Relaxed surfaces of TiFeIr2 (Fm-3m)

Miller indices refer to the conventional cell with roughly a = 6.1 Å. A slab's termination, or an adsorbate's site, needn't be the most stable one. Unless it was free, the lattice is the bulk crystal's, which may come from another functional.

A (110) slab (5 Fe, 10 Ir and 5 Ti atoms, net moment 21.6 μB), relaxed in r2SCAN:
20
Lattice="4.307 0 0 0 6.091 0 0 0 23.314" pbc="T T F"
Ti 0 0 7.25
Fe 0 3.046 7.169
Ir 2.153 1.574 7.48
Ir 2.153 4.517 7.48
Fe 2.153 0 9.457
Ir 0 1.511 9.489
Ti 2.153 3.046 9.48
Ir 0 4.58 9.489
Ti 0 0 11.657
Ir 2.153 1.515 11.657
Fe 0 3.046 11.657
Ir 2.153 4.576 11.657
Ir 0 1.511 13.825
Ti 2.153 3.046 13.834
Ir 0 4.58 13.825
Fe 2.153 0 13.857
Ir 2.153 1.574 15.834
Ir 2.153 4.517 15.834
Ti 0 0 16.064
Fe 0 3.046 16.145

A (331) slab (16 Fe, 32 Ir and 16 Ti atoms, net moment 68.4 μB), relaxed in r2SCAN:
64
Lattice="4.307 0 0 0 18.7737 0 0 0 25.879" pbc="T T F"
Ti 0 18.532 7.496
Fe 0 15.645 7.886
Ir 2.153 17.159 7.91
Fe 2.153 6.265 7.972
Ir 0 7.595 8.008
Ir 0 4.834 8.507
Ir 2.153 14.357 8.544
Ti 2.153 3.394 8.598
Ti 0 12.808 8.669
Ir 0 1.892 9.111
Fe 0 9.91 9.205
Ir 2.153 11.362 9.225
Fe 2.153 0.514 9.274
Ir 2.153 8.48 9.747
Ir 0 17.746 9.836
Ti 0 6.908 10.153
Ti 2.153 16.261 10.192
Ir 2.153 5.367 10.481
Ir 0 14.782 10.512
Fe 0 3.932 10.811
Fe 2.153 13.31 10.829
Ir 2.153 2.453 11.123
Ir 0 11.855 11.204
Ti 0 0.979 11.511
Ti 2.153 10.351 11.497
Ir 0 8.911 11.901
Ir 2.153 18.27 11.907
Fe 2.153 7.415 12.166
Fe 0 16.77 12.292
Ir 0 5.936 12.618
Ir 2.153 15.297 12.631
Ti 2.153 4.451 12.919
Ti 0 13.828 12.96
Ir 0 2.983 13.248
Ir 2.153 12.344 13.261
Fe 2.153 1.509 13.587
Fe 0 10.865 13.713
Ir 0 0.01 13.972
Ir 2.153 9.369 13.978
Ti 0 7.928 14.382
Ti 2.153 17.3 14.368
Ir 2.153 6.425 14.675
Ir 0 15.827 14.756
Fe 0 4.97 15.05
Fe 2.153 14.348 15.068
Ir 2.153 3.498 15.367
Ir 0 12.913 15.398
Ti 0 2.019 15.687
Ti 2.153 11.372 15.726
Ir 2.153 0.534 16.043
Ir 0 9.8 16.132
Fe 0 17.766 16.605
Ir 0 6.917 16.654
Fe 2.153 8.37 16.674
Ir 2.153 16.387 16.768
Ti 2.153 5.472 17.21
Ir 0 3.923 17.335
Ti 0 14.886 17.281
Ir 2.153 13.446 17.372
Ir 2.153 10.685 17.87
Fe 0 12.014 17.906
Ir 0 1.121 17.969
Fe 2.153 2.635 17.993
Ti 2.153 18.522 18.383

A (111) slab (6 Fe, 12 Ir and 6 Ti atoms, net moment 24.3 μB), relaxed in r2SCAN:
24
Lattice="4.307 0 0 0 7.4599 0 0 0 25.2499" pbc="T T F"
Ti 0 7.433 7.559
Ir 0 2.425 8.45
Ir 2.153 6.266 8.398
Fe 0 4.886 8.85
Fe 2.153 1.287 8.971
Ir 2.153 3.786 9.988
Ir 0 7.409 10.033
Ti 0 2.492 10.829
Ti 2.153 6.195 10.862
Ir 2.153 1.233 11.752
Ir 0 4.973 11.757
Fe 0 0 12.625
Fe 2.153 3.73 12.625
Ir 0 2.486 13.493
Ir 2.153 6.226 13.498
Ti 2.153 1.265 14.388
Ti 0 4.968 14.421
Ir 0 0.051 15.217
Ir 2.153 3.674 15.262
Fe 2.153 6.173 16.279
Fe 0 2.573 16.4
Ir 0 5.035 16.8
Ir 2.153 1.194 16.852
Ti 0 0.027 17.691

A (221) slab (11 Fe, 22 Ir and 11 Ti atoms, net moment 46.9 μB), relaxed in r2SCAN:
44
Lattice="4.307 0 0 0 12.921 0 0 0 25.8668" pbc="T T F"
Ir 2.153 4.015 7.695
Fe 0 2.698 7.814
Ti 2.153 9.222 8.001
Ir 2.153 1.336 8.504
Ir 0 7.88 8.524
Fe 2.153 6.402 8.63
Ti 0 12.843 8.758
Ir 0 5.071 9.341
Ir 2.153 11.426 9.422
Fe 0 10.074 9.733
Ti 2.153 3.559 9.908
Ir 0 2.068 10.411
Ir 2.153 8.601 10.408
Fe 2.153 0.69 10.903
Ti 0 7.149 10.884
Ir 2.153 5.747 11.419
Ir 0 12.174 11.391
Fe 0 4.298 11.855
Ti 2.153 10.755 11.909
Ir 0 9.332 12.425
Ir 2.153 2.874 12.461
Ti 0 1.436 12.933
Fe 2.153 7.896 12.933
Ir 0 6.46 13.442
Ir 2.153 12.919 13.406
Ti 2.153 5.038 13.958
Fe 0 11.494 14.012
Ir 2.153 10.046 14.448
Ir 0 3.618 14.476
Fe 2.153 2.181 14.963
Ti 0 8.644 14.983
Ir 0 0.803 15.456
Ir 2.153 7.192 15.458
Ti 2.153 12.233 15.959
Fe 0 5.718 16.134
Ir 2.153 4.366 16.445
Ir 0 10.721 16.526
Ti 0 2.949 17.109
Fe 2.153 9.39 17.237
Ir 0 7.913 17.343
Ir 2.153 1.535 17.363
Ti 2.153 6.57 17.866
Fe 0 0.173 18.053
Ir 2.153 11.778 18.172
